Relaxed surfaces of Rb2CdO2 (Pbcn)

Miller indices refer to the conventional cell with roughly a = 10.3 Å, b = 6.4 Å, c = 6.3 Å. A slab's termination, or an adsorbate's site, needn't be the most stable one. Unless it was free, the lattice is the bulk crystal's, which may come from another functional.

A (100) slab (4 Cd, 8 O and 8 Rb atoms), relaxed in r2SCAN+rVV10:
20
Lattice="6.2493 0 0 0 6.3114 0 0 0 24.4203" pbc="T T F"
Rb 5.657 2.366 7.971
Rb 2.532 3.946 7.971
O 3.234 1.308 8.663
O 0.109 5.003 8.663
Cd 1.555 0.24 9.558
Cd 4.68 6.071 9.558
O 6.117 1.224 10.541
O 2.993 5.087 10.541
Rb 3.747 2.469 11.251
Rb 0.623 3.843 11.251
Rb 0.623 0.687 13.169
Rb 3.747 5.624 13.169
O 2.993 1.931 13.879
O 6.117 4.38 13.879
Cd 4.68 2.915 14.862
Cd 1.555 3.396 14.862
O 0.109 1.847 15.757
O 3.234 4.464 15.757
Rb 2.532 0.79 16.449
Rb 5.657 5.522 16.449

A (211) slab (16 Cd, 32 O and 32 Rb atoms), relaxed in r2SCAN+rVV10 with the first 32 atoms held:
80
Lattice="8.8819 0 0 -0.0877 13.7564 0 0 0 29.3283" pbc="T T F"
Cd 7.864 4.909 12.249
Rb 3.424 7.008 12.297
O 0.842 6.019 12.506
O 0.635 12.791 12.632
O 5.829 5.671 12.919
O 7.482 9.915 12.892
O 7.362 2.931 13.018
O 5.622 12.442 13.045
O 3.586 9.567 13.305
O 3.467 2.582 13.431
Rb 0.885 1.593 13.64
Cd 5.327 3.692 13.688
Cd 5.622 10.354 13.944
Rb 3.04 12.4 14.054
Rb -0.038 7.898 14.318
Rb 6.59 0.785 14.596
Rb 2.204 4.949 14.732
Rb 8.745 11.592 15.01
Rb 5.667 7.09 15.274
Cd 3.085 9.137 15.384
Cd 3.467 2.042 15.64
Rb 7.909 4.141 15.688
O 5.327 3.152 15.897
O 5.12 9.924 16.023
O 1.432 2.804 16.31
O 3.085 7.048 16.284
O 2.965 0.063 16.41
O 1.224 9.575 16.436
O 8.071 6.7 16.696
O 7.864 13.471 16.822
Rb 5.282 12.483 17.031
Cd 0.93 0.825 17.08
Rb 0.951 4.069 8.172
Rb 2.426 10.712 8.194
Rb 5.841 13.107 8.521
Rb 7.655 9.707 8.8
Cd 3.2 1.274 9.023
O 4.886 9.081 9.027
O 5.154 1.866 9.106
Cd 3.403 7.678 9.063
Rb 5.374 4.606 9.479
O 2.767 5.75 9.523
O 1.312 8.546 9.499
O 1.254 1.653 9.626
O 3.062 12.869 9.646
O 8.015 12.197 9.885
O 8.083 5.109 10.011
Cd 0.754 6.606 10.284
Rb 7.615 2.077 10.364
Cd 1.018 13.265 10.453
Rb 4.42 10.895 11.006
Rb 2.198 3.749 11.317
Rb 6.539 7.807 11.327
Rb 4.655 0.805 11.761
Rb 1.17 10.011 11.852
Cd 7.501 12.037 12.01
Cd 1.205 7.454 17.318
Rb 7.537 9.48 17.476
Rb 4.139 4.93 17.567
Rb 6.596 1.985 18.012
Rb 2.167 11.683 18.001
Rb 4.286 8.596 18.322
Cd 7.688 6.226 18.875
Rb 1.179 3.657 18.964
Cd 7.952 12.885 19.044
O 0.711 0.625 19.317
O 0.691 7.294 19.444
O 7.54 4.081 19.703
O 5.645 6.622 19.683
Rb 3.42 1.129 19.849
O 7.395 10.944 19.83
O 5.939 13.74 19.805
O 3.64 3.868 20.222
Cd 5.595 4.46 20.305
O 3.821 10.41 20.301
Cd 5.303 11.812 20.265
Rb 1.052 9.783 20.528
Rb 2.865 6.383 20.808
Rb 6.281 8.779 21.135
Rb 7.843 1.665 21.156

A (010) slab (8 Cd, 16 O and 16 Rb atoms), relaxed in r2SCAN+rVV10:
40
Lattice="6.2493 0 0 0 10.5051 0 0 0 28.0468" pbc="T T F"
Rb 2.51 3.769 8.293
Rb 0.614 6.736 8.293
Cd 1.562 0 8.583
O 3.029 1.235 8.912
O 0.095 9.271 8.912
O 0.14 4.241 9.679
O 2.985 6.264 9.679
Rb 5.42 1.726 10.051
Rb 3.954 8.779 10.051
Cd 4.687 5.253 10.606
Cd 1.562 5.253 11.114
Rb 2.429 1.694 11.646
Rb 0.696 8.811 11.646
O 3.253 4.256 12.069
O 6.121 6.249 12.069
O 0.096 1.009 12.813
O 3.029 9.496 12.813
Rb 5.635 3.629 13.313
Rb 3.739 6.876 13.313
Cd 4.687 0 13.772
Cd 1.562 0 14.275
Rb 2.51 3.629 14.734
Rb 0.615 6.876 14.734
O 3.22 1.009 15.234
O 6.154 9.496 15.234
O 0.129 4.256 15.978
O 2.996 6.249 15.978
Rb 5.554 1.694 16.401
Rb 3.82 8.811 16.401
Cd 4.687 5.253 16.933
Cd 1.562 5.253 17.441
Rb 2.295 1.726 17.996
Rb 0.83 8.779 17.996
O 3.264 4.241 18.368
O 6.11 6.264 18.368
O 6.154 1.235 19.135
O 3.22 9.271 19.135
Cd 4.687 0 19.464
Rb 5.635 3.769 19.754
Rb 3.739 6.736 19.754

A (021) slab (16 Cd, 32 O and 32 Rb atoms), relaxed in r2SCAN+rVV10 with the first 36 atoms held:
80
Lattice="10.5051 0 0 0 14.0018 0 0 0 26.5872" pbc="T T F"
Rb 1.634 1.67 11.373
Cd 5.253 2.71 11.393
Rb 3.619 8.671 11.373
Cd 0 9.711 11.393
O 4.239 0.781 11.49
O 1.014 7.782 11.49
Rb 1.634 5.08 11.552
Rb 3.619 12.081 11.552
Rb 8.871 3.344 12.218
Rb 6.886 10.344 12.218
O 9.491 0.642 12.28
O 6.267 7.643 12.28
Cd 5.253 5.714 12.377
Rb 8.871 6.753 12.397
Cd 0 12.714 12.377
Rb 6.886 13.754 12.397
O 6.267 3.777 13.003
O 9.491 10.778 13.003
O 1.014 3.224 13.584
O 4.239 10.225 13.584
Rb 3.619 0.247 14.19
Cd 0 1.287 14.21
Rb 1.634 7.248 14.19
Cd 5.253 8.288 14.21
O 4.239 6.359 14.307
O 1.014 13.36 14.307
Rb 3.619 3.657 14.369
Rb 1.634 10.658 14.369
Rb 6.886 1.921 15.035
Rb 8.871 8.922 15.035
O 9.491 6.22 15.097
O 6.267 13.221 15.097
Cd 0 4.291 15.194
Rb 6.886 5.331 15.214
Cd 5.253 11.292 15.194
Rb 8.871 12.332 15.214
Rb 3.13 3.252 8.56
Rb 3.712 6.659 8.633
Rb 2.122 10.253 8.56
Rb 1.54 13.66 8.633
O 1.362 5.61 8.685
O 3.89 12.611 8.685
O 0.6 2.152 8.886
O 4.652 9.153 8.886
Cd 10.354 4.056 8.955
Rb 6.742 4.443 9.023
Cd 5.404 11.057 8.955
Rb 9.016 11.444 9.023
Cd 5.188 0.123 9.496
O 6.238 1.979 9.506
Cd 0.065 7.124 9.496
O 9.519 8.98 9.506
Rb 8.668 0.844 9.589
Rb 7.09 7.845 9.589
O 9.077 5.363 10.01
O 6.68 12.364 10.01
O 4.329 4.696 10.648
O 0.923 11.697 10.648
O 9.582 2.305 15.939
O 6.176 9.306 15.939
O 3.825 1.638 16.577
O 1.428 8.639 16.577
Rb 3.416 6.157 16.998
Rb 1.837 13.158 16.998
O 0.986 5.022 17.081
Cd 10.44 6.878 17.092
O 4.267 12.023 17.081
Cd 5.317 13.879 17.092
Rb 1.489 2.558 17.564
Cd 5.101 2.945 17.632
Rb 3.764 9.559 17.564
Cd 0.152 9.946 17.632
O 5.853 4.849 17.702
O 9.905 11.85 17.702
O 6.615 1.391 17.902
O 9.143 8.392 17.902
Rb 8.965 0.342 17.954
Rb 8.383 3.749 18.027
Rb 6.793 7.343 17.954
Rb 7.375 10.75 18.027

A (101) slab (8 Cd, 16 O and 16 Rb atoms), relaxed in r2SCAN+rVV10:
40
Lattice="6.3114 0 0 0 12.2234 0 0 0 26.0451" pbc="T T F"
Rb 6.128 9.283 7.64
O 2.328 8.887 8.449
O 4.617 2.024 8.731
Rb 2.205 2.929 8.658
Rb 2.982 11.478 8.652
Cd 2.942 7.112 9.248
Cd 5.985 0.658 9.297
Rb 5.448 4.522 9.82
O 1.857 5.327 9.804
O 5.587 10.8 9.76
O 1.391 0.746 10.605
Rb 0.348 8.116 10.717
O 4.223 6.967 11.029
Rb 3.638 9.676 11.471
Rb 3.795 1.293 11.685
Cd 2.875 5.328 11.741
Cd 0.384 11.32 11.683
O 4.444 3.837 12.387
Rb 0.672 2.786 12.62
O 1.195 9.637 12.822
O 5.116 11.614 13.223
Rb 5.639 6.242 13.426
O 1.867 5.192 13.658
Cd 3.436 3.7 14.304
Rb 2.517 7.736 14.36
Cd 5.928 9.932 14.362
Rb 2.673 11.575 14.574
O 2.089 2.062 15.016
Rb 5.963 0.913 15.329
O 4.921 8.282 15.44
O 4.454 3.702 16.241
Rb 0.863 4.506 16.225
O 0.725 10.452 16.285
Cd 0.326 8.371 16.748
Cd 3.369 1.916 16.797
O 1.695 7.004 17.314
Rb 4.106 6.1 17.387
Rb 3.329 9.774 17.393
O 3.984 0.141 17.596
Rb 0.184 11.969 18.405

A (011) slab (12 Cd, 24 O and 24 Rb atoms), relaxed in r2SCAN+rVV10 with the first 22 atoms held:
60
Lattice="8.8819 0 0 0 10.5051 0 0 0 29.1415" pbc="T T F"
Rb 1.27 3.619 12.31
Rb 3.127 6.886 12.391
O 7.57 4.239 13.108
Cd 0.93 0 13.293
Rb 6.689 1.634 13.279
O 2.965 9.491 13.273
O 3.674 4.239 13.648
Cd 5.709 5.253 13.628
Rb 8.832 6.886 13.642
O 7.952 9.491 13.813
Rb 3.512 1.634 14.53
Rb 5.37 8.871 14.611
O 0.93 1.014 15.328
Rb 0.05 3.619 15.499
Cd 3.173 5.253 15.513
O 5.208 6.267 15.493
Cd 7.952 0 15.848
O 5.917 1.014 15.868
Rb 2.193 8.871 15.863
O 1.312 6.267 16.033
Rb 5.755 3.619 16.751
Rb 7.612 6.886 16.831
Rb 7.619 6.984 7.867
O 7.348 9.488 8.729
Rb 2.574 1.646 8.785
Cd 5.394 9.922 9.021
O 7.775 4.495 9.133
Rb 4.2 6.611 9.17
O 2.862 4.297 9.251
Cd 0.945 4.887 9.341
O 3.441 9.4 9.362
Rb 7.8 1.699 9.751
Rb 0.9 8.991 9.928
O 5.349 0.857 10.832
O 0.541 6.445 10.931
Rb 4.685 3.554 11.011
Cd 7.485 5.383 11.121
O 1.413 0.986 11.367
Cd 3.462 10.477 11.422
Rb 6.831 8.796 11.515
O 5.624 6.35 11.637
O 3.257 4.155 17.504
Rb 2.051 1.709 17.627
Cd 5.42 0.028 17.719
O 7.469 9.519 17.775
Cd 1.397 5.122 18.021
Rb 4.197 6.951 18.131
O 8.341 4.06 18.211
O 3.533 9.648 18.31
Rb 7.981 1.514 19.214
Rb 1.082 8.806 19.39
O 5.441 1.105 19.779
Cd 7.937 5.618 19.801
O 6.02 6.208 19.89
Rb 4.682 3.894 19.971
O 1.107 6.01 20.009
Cd 3.488 0.583 20.121
O 1.534 1.018 20.413
Rb 6.308 8.859 20.356
Rb 1.263 3.521 21.274

A (201) slab (12 Cd, 24 O and 24 Rb atoms), relaxed in r2SCAN+rVV10:
60
Lattice="6.3114 0 0 0 16.3271 0 0 0 27.2474" pbc="T T F"
Rb 3.217 0.206 7.754
Rb 0.06 12.746 7.961
O 4.229 11.264 8.608
O 4.678 2.416 8.713
Rb 0.817 7.008 8.677
O 5.398 15.278 8.675
Cd 6.119 1.018 8.933
Cd 3.577 9.369 9.018
Rb 2.308 3.306 9.198
O 4.762 7.607 9.524
Rb 3.572 13.528 9.814
O 1.526 0.478 10.039
O 2.016 8.746 10.404
Rb 6.167 10.331 10.392
Cd 0.296 14.963 10.54
Rb 5.379 4.485 10.59
O 1.035 12.944 10.766
O 1.781 5.294 10.889
Cd 3.264 7.028 10.99
Rb 3.842 0.692 11.437
Rb 2.648 11.014 11.9
Rb 0.261 7.5 12.296
O 5.273 14.761 12.313
Cd 6.055 12.752 12.645
Rb 0.663 1.841 12.683
O 4.426 3.018 12.722
Cd 2.773 4.571 12.716
O 4.052 6.382 12.914
O 5.108 10.807 12.974
Rb 2.614 14.379 13.121
Rb 3.697 8.708 14.127
O 2.259 0.377 14.333
O 1.203 12.279 14.274
Cd 3.539 2.188 14.531
O 1.886 3.742 14.525
Rb 5.648 4.918 14.565
Cd 0.257 10.335 14.603
O 1.038 8.325 14.935
Rb 6.051 15.586 14.952
Rb 3.664 12.072 15.347
Rb 2.469 6.067 15.81
Cd 3.047 16.058 16.257
O 4.53 1.465 16.358
O 5.277 10.143 16.481
Rb 0.932 2.274 16.658
Cd 6.015 8.124 16.708
O 4.295 14.341 16.843
Rb 0.144 12.755 16.855
O 4.785 6.281 17.209
Rb 2.739 9.558 17.433
O 1.549 15.48 17.723
Rb 4.004 3.453 18.05
Cd 2.734 13.718 18.23
Cd 0.193 5.741 18.314
O 1.633 4.343 18.534
O 0.913 7.808 18.573
O 2.083 11.822 18.639
Rb 5.494 16.078 18.571
Rb 6.251 10.34 19.286
Rb 3.095 6.554 19.494

A (121) slab (16 Cd, 32 O and 32 Rb atoms), relaxed in r2SCAN+rVV10 with the first 38 atoms held:
80
Lattice="12.2234 0 0 5.8333 12.4586 0 0 0 25.8332" pbc="T T F"
O 8.362 11.109 10.739
O 5.326 5.052 10.84
Rb 4.64 7.736 10.94
Cd 8.23 8.865 11.081
Rb 15.266 10.749 11.114
O 9.959 7.584 11.437
O 6.924 1.527 11.538
Rb 9.541 2.382 11.455
Rb 13.308 2.433 11.485
Rb 7.944 5.395 11.628
O 14.328 6.301 11.574
O 11.293 0.244 11.675
Rb 11.711 5.446 11.658
Rb 11.819 9.537 11.999
Cd 6.632 11.422 12.031
Rb 4.388 0.092 12.172
O 3.702 2.776 12.273
Cd 3.715 4.951 12.442
O 6.5 9.177 12.374
Cd 14.341 7.508 13.392
O 11.557 3.281 13.46
O 14.355 9.683 13.561
Rb 13.669 12.367 13.661
Cd 11.425 1.037 13.802
Rb 6.238 2.921 13.835
Rb 6.346 7.013 14.175
Rb 10.113 7.064 14.205
O 6.764 12.215 14.158
O 3.729 6.157 14.259
Rb 4.749 10.026 14.349
O 11.133 10.932 14.295
O 8.098 4.875 14.396
Rb 8.516 10.077 14.379
Rb 2.791 1.709 14.719
Cd 9.827 3.594 14.752
Rb 13.416 4.722 14.893
O 12.73 7.407 14.993
O 9.695 1.349 15.094
Rb 7.76 2.595 7.584
Cd 14.555 10.81 8.196
Rb 6.319 9.769 8.42
O 8.754 0.42 8.476
Rb 6.69 5.691 8.53
Cd 11.185 4.003 8.666
O 15.938 9.355 8.722
Rb 10.197 10.135 8.745
Rb 2.818 1.043 8.85
O 5.344 1.731 8.832
O 12.815 2.743 8.831
O 11.832 6.074 8.826
Rb 11.356 0.481 8.935
O 8.091 7.947 9.008
O 9.19 4.484 9.227
Rb 2.33 4.868 9.162
Cd 9.862 6.745 9.268
Rb 13.502 7.983 9.441
O 12.723 10.611 9.525
Cd 6.846 0.335 9.696
Cd 5.357 2.901 10.662
Cd 12.7 9.557 15.171
Cd 11.211 12.124 16.137
O 5.334 1.847 16.308
Rb 4.554 4.476 16.392
Cd 8.195 5.714 16.565
O 8.867 7.974 16.606
Rb 15.726 7.591 16.671
O 9.966 4.512 16.825
Rb 6.7 11.978 16.898
O 6.225 6.385 17.008
O 5.241 9.716 17.002
O 12.713 10.728 17.001
Rb 15.239 11.416 16.984
Rb 7.859 2.324 17.088
O 2.119 3.103 17.111
Cd 6.872 8.456 17.168
Rb 11.367 6.767 17.304
Rb 11.738 2.69 17.413
O 9.303 12.039 17.357
Cd 3.502 1.649 17.637
Rb 10.297 9.864 18.25
